Relaxed crystal structures

Rb3(SeO4)2 (C2/m), relaxed in r2SCAN:
{"group": "C2/m", "cell": {"a": 10.595, "b": 6.029, "c": 8.1, "beta": 115.08}, "sites": [["Rb", "2a", 0, 0, 0], ["Rb", "4i", 0.2077, 0, 0.6099], ["Se", "4i", 0.401, 0, 0.2279], ["O", "4i", 0.2748, 0, 0.2939], ["O", "4i", 0.3391, 0, 0.0034], ["O", "8j", 0.0017, 0.2757, 0.697]]}

Mn3Cr2O8 (R-3m), relaxed in r2SCAN:
{"group": "R-3m", "cell": {"a": 5.921, "c": 14.077}, "sites": [["Mn", "9d", 0.5, 0, 0.5], ["Cr", "6c", 0, 0, 0.3812], ["O", "6c", 0, 0, 0.2532], ["O", "18h", 0.1644, 0.8356, 0.5751]]}

Mn3Cr2O8 (P1), relaxed in r2SCAN:
{"group": "P1", "cell": {"a": 4.991, "b": 5.403, "c": 5.618, "alpha": 107.34, "beta": 90.15, "gamma": 116.7}, "sites": [["Mn", "1a", 0, 0, 0], ["Mn", "1a", 0.216, 0.4393, 0.6291], ["Mn", "1a", 0.6845, 0.4064, 0.884], ["Cr", "1a", 0.4289, 0.8923, 0.259], ["Cr", "1a", 0.7382, 0.4765, 0.3822], ["O", "1a", 0.1302, 0.6658, 0.9404], ["O", "1a", 0.1744, 0.6656, 0.4465], ["O", "1a", 0.2745, 0.2174, 0.8055], ["O", "1a", 0.2874, 0.2017, 0.3271], ["O", "1a", 0.6612, 0.6644, 0.7127], ["O", "1a", 0.6835, 0.693, 0.1832], ["O", "1a", 0.7132, 0.1787, 0.0692], ["O", "1a", 0.7586, 0.2119, 0.5611]]}

Mn3Cr2O8 (C2/m), relaxed in r2SCAN:
{"group": "C2/m", "cell": {"a": 9.949, "b": 5.867, "c": 5.808, "beta": 125.41}, "sites": [["Mn", "2a", 0, 0, 0], ["Mn", "2b", 0, 0.5, 0], ["Mn", "2d", 0, 0.5, 0.5], ["Cr", "4e", 0.25, 0.25, 0], ["O", "4i", 0.269, 0, 0.8018], ["O", "4i", 0.2453, 0, 0.2216], ["O", "8j", 0.9924, 0.2681, 0.2249]]}

Mn3Ga2O8 (P-1), relaxed in r2SCAN:
{"group": "P-1", "cell": {"a": 5.944, "b": 5.725, "c": 6.045, "alpha": 58.59, "beta": 57.94, "gamma": 60.79}, "sites": [["Mn", "1a", 0, 0, 0], ["Mn", "1h", 0.5, 0.5, 0.5], ["Mn", "1e", 0.5, 0.5, 0], ["Ga", "1f", 0.5, 0, 0.5], ["Ga", "1g", 0, 0.5, 0.5], ["O", "2i", 0.7027, 0.2931, 0.2446], ["O", "2i", 0.2408, 0.7527, 0.2045], ["O", "2i", 0.2464, 0.2577, 0.7182], ["O", "2i", 0.7274, 0.7415, 0.7259]]}

Mn3Cr2O8 (P-1), relaxed in r2SCAN:
{"group": "P-1", "cell": {"a": 5.858, "b": 5.745, "c": 5.921, "alpha": 59.17, "beta": 58.96, "gamma": 60.82}, "sites": [["Mn", "1a", 0, 0, 0], ["Mn", "1h", 0.5, 0.5, 0.5], ["Mn", "1e", 0.5, 0.5, 0], ["Cr", "1f", 0.5, 0, 0.5], ["Cr", "1g", 0, 0.5, 0.5], ["O", "2i", 0.7118, 0.2762, 0.2451], ["O", "2i", 0.245, 0.7424, 0.2194], ["O", "2i", 0.2486, 0.2536, 0.7215], ["O", "2i", 0.7299, 0.7365, 0.73]]}

Ni2Mn3O8 (R-3m), relaxed in r2SCAN:
{"group": "R-3m", "cell": {"a": 5.73, "c": 14.451}, "sites": [["Ni", "3a", 0, 0, 0], ["Ni", "3b", 0, 0, 0.5], ["Mn", "9d", 0.5, 0, 0.5], ["O", "6c", 0, 0, 0.2338], ["O", "18h", 0.1791, 0.8209, 0.5709]]}

Mn3Al2O8 (P-1), relaxed in r2SCAN:
{"group": "P-1", "cell": {"a": 4.905, "b": 5.206, "c": 5.568, "alpha": 105.17, "beta": 87.74, "gamma": 115.22}, "sites": [["Mn", "1a", 0, 0, 0], ["Mn", "2i", 0.2248, 0.4566, 0.6276], ["Al", "2i", 0.4651, 0.951, 0.2416], ["O", "2i", 0.9047, 0.2296, 0.292], ["O", "2i", 0.9478, 0.2252, 0.8044], ["O", "2i", 0.4264, 0.212, 0.0608], ["O", "2i", 0.4805, 0.2517, 0.5448]]}

Cu2Mn3O8 (C2/m), relaxed in r2SCAN:
{"group": "C2/m", "cell": {"a": 10.091, "b": 5.702, "c": 5.516, "beta": 115.37}, "sites": [["Cu", "2a", 0, 0, 0], ["Cu", "2c", 0, 0, 0.5], ["Mn", "2b", 0, 0.5, 0], ["Mn", "4e", 0.25, 0.25, 0], ["O", "4i", 0.2188, 0, 0.193], ["O", "4i", 0.2928, 0, 0.8144], ["O", "8j", 0.0428, 0.2378, 0.7886]]}

CuMgMn3O8 (C2/m), relaxed in r2SCAN:
{"group": "C2/m", "cell": {"a": 10.077, "b": 5.598, "c": 5.317, "beta": 111.96}, "sites": [["Mg", "2a", 0, 0, 0], ["Cu", "2c", 0, 0, 0.5], ["Mn", "2b", 0, 0.5, 0], ["Mn", "4e", 0.25, 0.25, 0], ["O", "4i", 0.2139, 0, 0.1955], ["O", "4i", 0.2995, 0, 0.8079], ["O", "8j", 0.0477, 0.2523, 0.7881]]}

Co2Mn3O8 (R3m), relaxed in r2SCAN:
{"group": "R3m", "cell": {"a": 5.707, "c": 14.036}, "sites": [["Co", "3a", 0, 0, 0], ["Co", "3a", 0, 0, 0.3778], ["Mn", "9b", 0.496, 0.504, 0.5029], ["O", "3a", 0, 0, 0.2402], ["O", "3a", 0, 0, 0.7655], ["O", "9b", 0.1867, 0.8133, 0.579], ["O", "9b", 0.8164, 0.1836, 0.4235]]}

Mn3Mo2O8 (P1), relaxed in r2SCAN:
{"group": "P1", "cell": {"a": 5.255, "b": 5.733, "c": 5.964, "alpha": 108.56, "beta": 89.8, "gamma": 118.89}, "sites": [["Mn", "1a", 0, 0, 0], ["Mn", "1a", 0.2305, 0.4294, 0.6199], ["Mo", "1a", 0.6917, 0.3809, 0.872], ["Mo", "1a", 0.4442, 0.8994, 0.2633], ["Mn", "1a", 0.767, 0.5285, 0.3708], ["O", "1a", 0.1327, 0.646, 0.9598], ["O", "1a", 0.212, 0.6627, 0.4163], ["O", "1a", 0.2883, 0.1978, 0.8185], ["O", "1a", 0.3034, 0.1635, 0.3084], ["O", "1a", 0.7018, 0.6443, 0.7065], ["O", "1a", 0.6898, 0.7071, 0.1633], ["O", "1a", 0.7142, 0.1561, 0.0697], ["O", "1a", 0.7519, 0.1657, 0.5667]]}

Ni2Mn3O8 (R3m), relaxed in r2SCAN:
{"group": "R3m", "cell": {"a": 5.694, "c": 14.554}, "sites": [["Ni", "3a", 0, 0, 0], ["Ni", "3a", 0, 0, 0.3792], ["Mn", "9b", 0.4963, 0.5037, 0.5029], ["O", "3a", 0, 0, 0.2383], ["O", "3a", 0, 0, 0.7672], ["O", "9b", 0.1831, 0.8169, 0.5725], ["O", "9b", 0.8203, 0.1797, 0.4277]]}
